Relaxed structures from a DFT study of W on In's site in InGaZnO4 (P2/m)

They can include metastable forms and reference structures, such as a clean host or a free molecule. Learned potentials proposed many of the starting structures, and made any amorphous part.

A periodic cell (Ga24In23O96WZn24, charge +1, net moment 2 μB), relaxed in DD-r2SCAN (24.7% exact exchange):
168
Lattice="-9.4467 3.2725 -8.5453 -1.9887 -9.8174 8.5453 -7.7065 6.545 8.5453" pbc="T T T"
O -11.377 4.906 -5.396
O -8.552 3.274 -5.279
In -10.442 0 -4.272
In -7.581 1.638 -4.279
In -10.436 3.271 -4.277
O -6.609 -0.002 -3.282
O -12.325 3.271 -3.278
O -9.499 -1.635 -3.154
O -9.494 1.637 -3.157
Zn -12.369 0.004 -1.304
Zn -6.65 0.002 -1.312
Zn -12.366 3.27 -1.309
Zn -6.652 3.27 -1.312
Zn -12.365 6.544 -1.303
Ga -9.501 -1.629 -1.231
Ga -9.494 1.639 -1.231
Ga -3.785 1.63 -1.224
Ga -9.498 4.911 -1.241
Ga -15.218 8.18 -1.222
O -10.398 -3.263 -1.013
O -10.403 0.003 -1.025
O -4.684 -0.016 -1.04
O -10.4 3.279 -1.032
O -7.674 -1.623 -0.901
O -13.384 1.638 -0.909
O -7.66 1.636 -0.915
O -13.384 4.904 -0.921
O -9.485 -4.91 0.926
O -3.764 -1.65 0.903
O -9.488 1.641 0.905
O -3.77 1.626 0.914
O -15.207 4.906 0.91
O -9.499 4.905 0.95
O -15.205 8.172 0.91
O -12.473 -3.274 1.03
O -6.753 -3.257 1.042
O -9.494 -1.619 0.957
O -1.039 -0.01 1.015
O -12.467 6.546 1.024
O -12.461 0.004 1.059
O -6.755 0.011 1.07
O -12.46 3.273 1.054
O -6.761 3.264 1.074
Ga -7.652 -4.903 1.225
Ga -13.372 -1.635 1.223
Ga -7.662 -1.625 1.236
Ga -1.936 -1.643 1.232
Ga -13.374 1.638 1.23
Ga -7.667 1.637 1.229
Ga -13.372 4.91 1.217
Zn -10.503 -6.55 1.294
Zn -10.504 -3.271 1.29
Zn -4.787 -3.275 1.313
Zn -10.502 0.015 1.286
Zn -4.78 -0.011 1.293
Zn -10.502 3.267 1.284
Zn -16.221 6.541 1.306
O -13.373 8.184 3.148
O -7.651 -4.902 3.156
O -13.364 -1.629 3.159
O -7.678 -1.616 3.186
O -1.938 -1.638 3.155
O -13.381 1.638 3.167
O -7.739 1.634 3.197
O -13.368 4.905 3.152
O -7.683 4.887 3.184
O -10.538 -3.254 3.268
O -4.828 -3.271 3.283
O -4.816 -0.002 3.269
O -10.51 0.132 3.307
O -10.51 3.143 3.305
O -16.265 3.274 3.28
O -4.816 3.267 3.27
O -16.261 6.545 3.274
O -10.539 6.534 3.272
In -6.713 -6.545 4.273
In -9.569 -4.906 4.258
In -3.856 -4.911 4.281
In -12.427 -3.273 4.262
In -6.711 -3.276 4.285
In -15.289 -1.636 4.273
In -9.57 -1.639 4.273
In -3.849 -1.639 4.276
In -12.452 0.003 4.279
In -6.689 -0.001 4.271
In -15.305 1.638 4.281
W -9.572 1.636 4.273
In -3.839 1.634 4.266
In -12.455 3.273 4.275
In -6.691 3.27 4.267
In -15.294 4.911 4.271
In -9.574 4.911 4.273
In -12.433 6.548 4.262
O -8.634 0.129 5.241
O -8.634 3.141 5.24
O -8.603 -6.54 5.265
O -2.885 -6.547 5.28
O -14.31 -3.27 5.267
O -8.604 -3.262 5.275
O -2.882 -3.273 5.272
O -14.327 0.005 5.277
O -11.404 1.638 5.35
O -14.327 3.274 5.278
O -5.775 -8.188 5.39
O -11.479 -4.904 5.379
O -5.771 -4.912 5.398
O -11.46 -1.615 5.363
O -5.775 -1.633 5.395
O -17.213 1.639 5.398
O -5.763 1.634 5.379
O -11.466 4.888 5.36
Zn -2.923 -6.541 7.253
Ga -5.772 -4.911 7.328
Zn -8.642 -3.284 7.252
Ga -11.477 -1.629 7.312
Ga -5.772 -1.638 7.33
Zn -14.361 0.005 7.255
Zn -8.642 0.005 7.263
Ga -17.206 1.64 7.328
Ga -11.476 1.635 7.318
Ga -5.77 1.633 7.317
Zn -14.364 3.283 7.254
Zn -8.641 3.257 7.261
Ga -11.482 4.897 7.31
Zn -8.639 6.544 7.257
O -6.679 -6.548 7.526
O -12.378 -3.266 7.503
O -6.677 -3.274 7.523
O -18.106 0.001 7.516
O -12.382 0.008 7.473
O -6.684 -0.001 7.492
O -12.388 3.261 7.476
O -6.683 3.268 7.487
O -3.94 -8.181 7.621
O -9.661 -4.919 7.644
O -3.938 -4.9 7.637
O -15.374 -1.638 7.619
O -9.644 -1.633 7.598
O -15.373 1.646 7.633
O -9.655 1.631 7.642
O -9.65 4.892 7.59
O -11.471 -1.626 9.449
O -5.759 -4.908 9.473
O -5.76 -1.632 9.467
O -11.484 1.636 9.461
O -8.754 -3.279 9.589
O -14.453 0.003 9.566
O -8.744 -0.007 9.579
O -8.741 3.269 9.572
Ga -3.926 -8.186 9.764
Zn -6.772 -6.551 9.837
Ga -9.656 -4.917 9.78
Zn -12.49 -3.262 9.839
Ga -15.36 -1.635 9.764
Ga -9.646 -1.639 9.788
Ga -9.65 1.633 9.778
Zn -6.779 -3.273 9.85
Zn -12.492 0.002 9.859
Zn -6.777 0.002 9.856
O -9.653 -1.642 11.713
O -9.649 1.635 11.703
O -6.822 -3.276 11.825
O -12.529 -0.005 11.827
In -8.705 -3.272 12.83
In -11.564 -1.64 12.834
In -8.707 0.001 12.824
O -10.594 -3.292 13.824
O -7.768 -4.916 13.933

A periodic cell (Ga24In23O96WZn24, charge +3), relaxed in r2SCAN:
168
Lattice="-9.5138 3.2959 -8.5977 -2.0024 -9.8877 8.5977 -7.7605 6.5918 8.5977" pbc="T T T"
O -11.451 4.978 -5.432
O -8.58 3.314 -5.308
In -10.467 -0.009 -4.302
In -7.633 1.64 -4.313
In -10.466 3.317 -4.266
O -12.425 3.252 -3.383
O -6.617 0.003 -3.306
O -9.567 -1.658 -3.183
O -9.522 1.639 -3.156
Zn -12.5 0.035 -1.393
Zn -12.479 3.269 -1.394
Ga -9.591 -1.639 -1.259
Zn -6.688 0.004 -1.344
Zn -6.697 3.294 -1.316
Zn -12.461 6.594 -1.259
Ga -9.564 1.639 -1.224
Ga -3.815 1.64 -1.224
Ga -9.569 4.944 -1.199
Ga -15.336 8.251 -1.195
O -10.533 -0.008 -1.073
O -10.502 3.292 -1.057
O -10.471 -3.289 -0.987
O -13.531 1.645 -0.984
O -7.739 -1.625 -0.936
O -4.7 -0.061 -0.948
O -7.696 1.637 -0.915
O -13.472 4.918 -0.938
O -6.768 -3.275 0.948
O -12.599 -0.057 0.938
O -9.56 1.63 0.885
O -3.818 1.651 0.933
O -15.327 4.917 0.876
O -9.544 4.937 0.91
O -15.323 8.242 0.924
O -9.54 -4.927 0.992
O -12.571 -3.228 0.967
O -9.548 -1.625 0.98
O -1.029 0.027 0.995
O -12.564 3.257 1.021
O -6.776 3.295 1.022
O -12.562 6.588 1.024
Ga -7.703 -1.656 1.142
O -6.807 -0.018 1.099
Ga -7.695 -4.906 1.183
Zn -4.816 -3.284 1.203
Ga -1.903 -1.646 1.212
Ga -13.469 1.625 1.226
Ga -7.71 1.649 1.22
Ga -13.469 4.92 1.181
Zn -10.574 -6.581 1.305
Zn -10.569 -3.283 1.304
Zn -10.607 0.008 1.293
Zn -4.83 -0.003 1.29
Zn -10.587 3.285 1.255
Zn -16.327 6.579 1.299
Ga -13.438 -1.644 1.443
O -3.766 -1.669 1.5
O -13.48 4.935 3.124
O -13.471 8.264 3.15
O -7.629 -4.72 3.203
O -7.617 -1.862 3.203
O -1.701 -1.628 3.151
O -13.468 1.597 3.157
O -7.732 1.662 3.172
O -10.608 3.295 3.239
O -7.693 4.939 3.173
O -10.608 -3.282 3.319
O -5.174 -3.308 3.326
O -13.458 -1.645 3.287
O -10.652 0.014 3.284
O -4.95 0.004 3.341
O -16.351 3.287 3.296
O -4.851 3.309 3.314
O -16.334 6.568 3.278
O -10.597 6.626 3.253
In -3.72 -1.61 3.882
In -12.526 3.284 4.196
In -9.622 4.943 4.227
In -12.521 6.597 4.196
In -6.781 -6.617 4.286
In -9.65 -4.939 4.289
W -6.756 -3.252 4.316
In -9.695 -1.629 4.291
In -6.791 0.062 4.32
In -15.394 1.636 4.3
In -9.656 1.67 4.287
In -3.879 1.658 4.322
In -6.768 3.311 4.329
In -15.375 4.936 4.303
In -12.523 -3.304 4.379
In -15.418 -1.649 4.386
In -12.517 0.023 4.394
In -3.827 -4.985 4.552
O -2.983 -3.162 5.143
O -2.828 -6.689 5.336
O -8.642 -6.554 5.274
O -8.517 -3.285 5.269
O -14.432 0.013 5.34
O -8.667 -0.04 5.263
O -14.383 3.291 5.303
O -8.689 3.306 5.322
O -11.572 4.95 5.309
O -5.83 -8.26 5.428
O -11.541 -4.928 5.446
O -6.122 -4.709 5.371
O -14.428 -3.306 5.358
O -6.106 -1.899 5.424
O -17.312 1.643 5.423
O -11.571 1.7 5.43
O -5.819 1.655 5.437
O -11.553 -1.644 5.46
O -4.027 -4.934 7.082
Ga -11.578 4.953 7.152
Zn -2.944 -6.587 7.329
Zn -8.718 -3.299 7.329
Zn -14.452 0.019 7.311
Zn -8.714 -0.003 7.289
Zn -14.46 3.306 7.267
Zn -8.719 3.298 7.31
Zn -8.716 6.591 7.318
Ga -11.575 -1.621 7.412
Ga -5.821 1.646 7.383
Ga -17.335 1.654 7.35
Ga -11.561 1.667 7.372
O -6.718 -6.582 7.512
Ga -5.83 -4.936 7.458
Ga -5.864 -1.673 7.494
O -6.738 -0.027 7.48
O -9.712 -4.947 7.641
O -12.475 -3.282 7.592
O -18.248 0.022 7.588
O -12.486 0.034 7.554
O -6.737 3.302 7.566
O -12.444 3.364 7.627
O -3.98 -8.23 7.688
O -6.764 -3.319 7.674
O -9.717 -1.652 7.668
O -15.474 -1.618 7.707
O -9.724 1.633 7.666
O -15.488 1.656 7.692
O -9.829 4.944 7.76
O -5.694 -4.971 9.474
O -11.567 -1.593 9.539
O -5.812 -1.646 9.531
O -11.564 1.665 9.547
O -8.807 -3.302 9.63
O -8.799 0.001 9.649
O -8.79 3.275 9.607
O -14.542 0.04 9.722
Ga -3.958 -8.222 9.822
Ga -9.701 -4.953 9.835
Ga -15.47 -1.633 9.799
Ga -9.712 -1.649 9.847
Zn -6.817 -6.592 9.945
Zn -12.572 -3.283 9.868
Zn -6.828 -3.322 9.932
Zn -6.835 0.009 9.933
Ga -9.715 1.646 9.865
Zn -12.57 0.041 9.996
O -9.718 -1.672 11.777
O -9.742 1.65 11.811
O -6.851 -3.327 11.892
O -12.618 0.116 12.024
In -8.765 -3.3 12.919
In -11.633 -1.67 12.931
In -8.743 -0.019 12.863
O -10.681 -3.339 13.933
O -7.823 -4.937 14.057

A periodic cell (Ga24In23O96WZn24, charge +2, net moment 1 μB), relaxed in r2SCAN:
168
Lattice="-9.5138 3.2959 -8.5977 -2.0024 -9.8877 8.5977 -7.7605 6.5918 8.5977" pbc="T T T"
O -11.469 4.941 -5.426
O -8.618 3.294 -5.312
In -10.52 0.001 -4.289
In -7.642 1.651 -4.302
In -10.516 3.296 -4.299
O -6.659 0.004 -3.283
O -12.413 3.298 -3.286
O -9.571 -1.642 -3.159
O -9.562 1.651 -3.172
Zn -12.456 0.007 -1.288
Zn -6.701 0.017 -1.296
Zn -12.456 3.298 -1.317
Zn -6.697 3.297 -1.332
Zn -12.458 6.592 -1.323
Ga -9.565 -1.641 -1.215
Ga -3.803 1.632 -1.244
Ga -9.565 1.655 -1.243
Ga -9.567 4.955 -1.248
Ga -15.335 8.237 -1.232
O -4.711 -0.02 -1.103
O -10.478 -3.292 -1.033
O -10.473 0.016 -1.005
O -10.481 3.298 -1.025
O -7.713 -1.63 -0.915
O -13.475 1.664 -0.899
O -7.723 1.669 -0.897
O -13.468 4.944 -0.9
O -9.558 -4.96 0.9
O -9.551 -1.651 0.929
O -3.807 -1.647 0.913
O -3.794 1.627 0.897
O -15.308 4.949 0.939
O -9.575 4.958 0.889
O -15.324 8.239 0.9
O -12.561 -3.311 1.005
O -6.779 -3.291 1.008
O -12.555 -0.004 1.033
O -6.79 0.025 1.046
O -1.037 -0.002 1.026
O -9.562 1.671 0.981
O -12.533 3.3 1.088
O -6.806 3.316 1.103
O -12.543 6.598 1.067
Ga -7.705 -4.939 1.209
Ga -13.469 -1.655 1.215
Ga -1.95 -1.658 1.248
Ga -7.699 -1.638 1.224
Ga -13.464 1.647 1.225
Ga -7.715 1.664 1.244
Zn -10.575 3.314 1.246
Ga -13.456 4.947 1.232
Zn -10.577 -6.594 1.317
Zn -10.577 -3.303 1.289
Zn -4.818 -3.292 1.336
Zn -10.576 -0.001 1.288
Zn -4.82 -0.001 1.332
Zn -16.334 6.591 1.324
O -7.711 -4.935 3.151
O -13.463 -1.653 3.159
O -1.956 -1.652 3.177
O -7.698 -1.642 3.168
O -13.451 1.66 3.177
O -7.734 1.672 3.222
O -13.436 4.943 3.201
O -7.904 4.925 3.221
O -13.464 8.243 3.159
O -10.62 -3.298 3.269
O -4.853 -3.296 3.304
O -10.609 0.021 3.277
O -4.86 -0.002 3.304
O -16.383 3.294 3.299
O -4.859 3.292 3.284
O -10.503 3.5 3.323
O -10.542 6.441 3.319
O -16.375 6.591 3.297
In -6.768 -6.576 4.276
In -9.64 -4.941 4.278
In -3.886 -4.938 4.331
In -12.514 -3.296 4.289
In -6.76 -3.296 4.299
In -15.382 -1.651 4.282
In -9.634 -1.654 4.267
In -3.88 -1.65 4.32
In -12.516 -0.004 4.277
In -6.752 -0.016 4.322
In -15.397 1.648 4.299
In -9.623 1.615 4.311
In -3.876 1.645 4.302
In -12.545 3.296 4.304
In -6.734 3.279 4.309
In -15.413 4.947 4.315
W -9.639 4.944 4.299
In -12.544 6.609 4.289
O -8.66 -6.59 5.294
O -2.911 -6.612 5.32
O -14.419 -3.295 5.301
O -8.667 -3.295 5.294
O -2.9 -3.293 5.329
O -14.411 0.002 5.299
O -8.66 -0.011 5.321
O -14.423 3.306 5.316
O -8.736 3.447 5.279
O -5.786 -8.264 5.376
O -11.563 -4.94 5.421
O -5.822 -4.95 5.429
O -5.809 -1.657 5.447
O -11.555 -1.639 5.405
O -17.343 1.636 5.421
O -5.814 1.645 5.439
O -11.526 1.7 5.369
O -11.374 4.962 5.377
Zn -2.944 -6.591 7.31
Zn -8.702 -3.299 7.262
Ga -11.567 -1.638 7.338
Zn -14.454 0.002 7.283
Zn -8.701 -0.027 7.308
Zn -14.458 3.308 7.306
Zn -8.697 3.29 7.331
Ga -5.821 -4.953 7.373
Ga -5.815 -1.652 7.389
Ga -17.33 1.649 7.373
Ga -5.809 1.641 7.387
Ga -11.549 1.667 7.356
Ga -11.54 4.945 7.404
Zn -8.703 6.574 7.352
O -18.261 -0.004 7.51
O -12.461 0.018 7.534
O -12.463 3.316 7.478
O -6.735 3.289 7.531
O -3.958 -8.262 7.617
O -6.73 -6.617 7.552
O -12.484 -3.277 7.559
O -6.741 -3.301 7.59
O -6.73 -0.002 7.591
O -9.702 1.641 7.631
O -9.713 -4.944 7.685
O -3.969 -4.94 7.669
O -15.486 -1.653 7.659
O -9.728 -1.672 7.707
O -15.478 1.651 7.658
O -9.703 4.93 7.709
O -5.807 -4.962 9.513
O -5.802 -1.651 9.537
O -11.552 1.673 9.489
O -11.579 -1.64 9.565
O -14.55 0.002 9.605
O -8.797 3.277 9.636
O -8.818 -3.315 9.717
O -8.819 -0.018 9.662
Ga -3.955 -8.247 9.841
Ga -9.74 -4.945 9.791
Ga -9.731 -1.667 9.84
Ga -15.472 -1.64 9.808
Zn -6.819 -6.608 9.894
Zn -12.583 -3.29 9.864
Zn -6.822 -3.308 9.889
Zn -12.58 0.027 9.887
Zn -6.826 -0.002 9.912
Ga -9.714 1.638 9.857
O -9.754 -1.7 11.827
O -9.726 1.639 11.79
O -6.857 -3.305 11.88
O -12.621 0.012 11.874
In -8.736 -3.296 12.892
In -11.658 -1.615 12.884
In -8.765 0.005 12.919
O -10.777 -3.499 13.873
O -7.844 -4.943 13.994

A periodic cell (Ga24In23O96WZn24, charge +1, net moment 2 μB), relaxed in r2SCAN:
168
Lattice="-9.5138 3.2959 -8.5977 -2.0024 -9.8877 8.5977 -7.7605 6.5918 8.5977" pbc="T T T"
O -11.457 4.94 -5.433
O -8.612 3.297 -5.319
In -10.516 0 -4.298
In -7.635 1.65 -4.307
In -10.509 3.294 -4.303
O -6.655 -0.001 -3.296
O -12.411 3.294 -3.292
O -9.566 -1.646 -3.17
O -9.56 1.649 -3.174
Zn -12.457 0.004 -1.31
Zn -6.698 0.003 -1.318
Zn -12.454 3.293 -1.315
Zn -6.7 3.293 -1.318
Zn -12.452 6.591 -1.308
Ga -9.57 -1.64 -1.234
Ga -3.814 1.641 -1.227
Ga -9.561 1.652 -1.236
Ga -9.566 4.946 -1.245
Ga -15.327 8.238 -1.226
O -10.477 -3.285 -1.013
O -10.482 0.004 -1.028
O -4.723 -0.018 -1.041
O -10.479 3.303 -1.035
O -7.725 -1.633 -0.903
O -7.71 1.647 -0.917
O -13.475 1.651 -0.91
O -13.474 4.938 -0.922
O -9.555 -4.945 0.929
O -3.793 -1.664 0.904
O -3.8 1.637 0.917
O -9.559 1.654 0.904
O -15.317 4.941 0.911
O -15.316 8.229 0.912
O -12.556 -3.298 1.03
O -6.794 -3.278 1.042
O -9.565 -1.629 0.961
O -1.041 -0.011 1.014
O -9.571 4.939 0.953
O -12.548 6.593 1.024
O -12.542 0.004 1.063
O -6.799 0.012 1.077
O -12.541 3.296 1.058
O -6.805 3.286 1.081
Ga -7.704 -4.937 1.228
Ga -1.948 -1.657 1.235
Ga -13.465 -1.647 1.227
Ga -7.716 -1.635 1.24
Ga -7.722 1.648 1.236
Ga -13.468 1.65 1.233
Ga -13.464 4.945 1.22
Zn -10.576 -6.597 1.298
Zn -10.578 -3.295 1.293
Zn -4.82 -3.299 1.32
Zn -10.576 0.017 1.293
Zn -4.813 -0.013 1.297
Zn -10.575 3.29 1.291
Zn -16.335 6.587 1.311
O -7.704 -4.937 3.172
O -1.952 -1.65 3.171
O -13.46 -1.642 3.175
O -7.735 -1.629 3.204
O -13.48 1.65 3.183
O -7.805 1.645 3.219
O -13.465 4.941 3.167
O -7.741 4.922 3.201
O -13.467 8.244 3.163
O -10.612 -3.275 3.28
O -4.862 -3.295 3.297
O -4.848 -0.003 3.281
O -10.581 0.144 3.323
O -10.581 3.155 3.322
O -16.381 3.298 3.293
O -4.848 3.29 3.282
O -16.375 6.591 3.287
O -10.612 6.581 3.284
In -6.76 -6.592 4.3
In -9.636 -4.94 4.282
In -3.883 -4.947 4.308
In -12.514 -3.297 4.288
In -6.758 -3.3 4.313
In -3.876 -1.651 4.301
In -15.397 -1.648 4.3
In -9.637 -1.649 4.299
In -12.541 0.003 4.305
In -6.734 -0.001 4.298
In -15.414 1.649 4.307
W -9.639 1.648 4.3
In -3.864 1.646 4.292
In -12.544 3.296 4.301
In -6.737 3.292 4.294
In -15.402 4.946 4.298
In -9.641 4.945 4.3
In -12.52 6.595 4.286
O -8.664 -6.586 5.303
O -2.905 -6.594 5.321
O -14.41 -3.293 5.307
O -8.666 -3.285 5.315
O -2.903 -3.296 5.312
O -14.43 0.005 5.317
O -8.698 0.141 5.277
O -8.697 3.152 5.276
O -14.43 3.298 5.318
O -5.816 -8.247 5.427
O -11.558 -4.938 5.415
O -5.811 -4.948 5.436
O -11.537 -1.627 5.398
O -5.814 -1.646 5.432
O -5.798 1.645 5.417
O -17.335 1.651 5.435
O -11.473 1.651 5.38
O -11.544 4.924 5.395
Zn -2.944 -6.587 7.301
Zn -8.704 -3.309 7.301
Zn -14.462 0.006 7.303
Zn -8.703 0.006 7.308
Zn -14.465 3.308 7.302
Zn -8.702 3.278 7.306
Zn -8.701 6.59 7.306
Ga -5.814 -4.946 7.378
Ga -11.556 -1.639 7.36
Ga -5.814 -1.65 7.379
Ga -11.556 1.647 7.363
Ga -5.811 1.645 7.366
Ga -17.328 1.653 7.377
Ga -11.562 4.93 7.359
O -12.473 0.009 7.518
O -6.737 0 7.541
O -12.48 3.283 7.522
O -6.736 3.291 7.536
O -6.733 -6.596 7.579
O -12.469 -3.289 7.554
O -6.73 -3.298 7.575
O -9.707 -1.644 7.647
O -18.238 0.001 7.569
O -9.714 4.924 7.639
O -3.965 -8.239 7.67
O -9.726 -4.956 7.694
O -3.963 -4.934 7.687
O -15.478 -1.649 7.669
O -9.719 1.642 7.696
O -15.478 1.659 7.682
O -5.802 -4.943 9.528
O -11.555 -1.636 9.502
O -5.805 -1.643 9.521
O -11.569 1.648 9.516
O -8.812 -3.304 9.643
O -14.548 0.003 9.618
O -8.8 -0.008 9.634
O -8.796 3.291 9.627
Ga -3.953 -8.245 9.819
Ga -9.724 -4.953 9.837
Ga -9.712 -1.651 9.844
Ga -15.467 -1.647 9.819
Ga -9.717 1.644 9.835
Zn -6.819 -6.598 9.894
Zn -12.577 -3.284 9.896
Zn -6.827 -3.296 9.908
Zn -12.578 0.002 9.918
Zn -6.825 0.002 9.914
O -9.722 -1.654 11.782
O -9.719 1.647 11.773
O -6.871 -3.299 11.89
O -12.617 -0.006 11.894
In -8.767 -3.296 12.909
In -11.645 -1.652 12.915
In -8.769 0.002 12.902
O -10.669 -3.317 13.917
O -7.821 -4.95 14.022
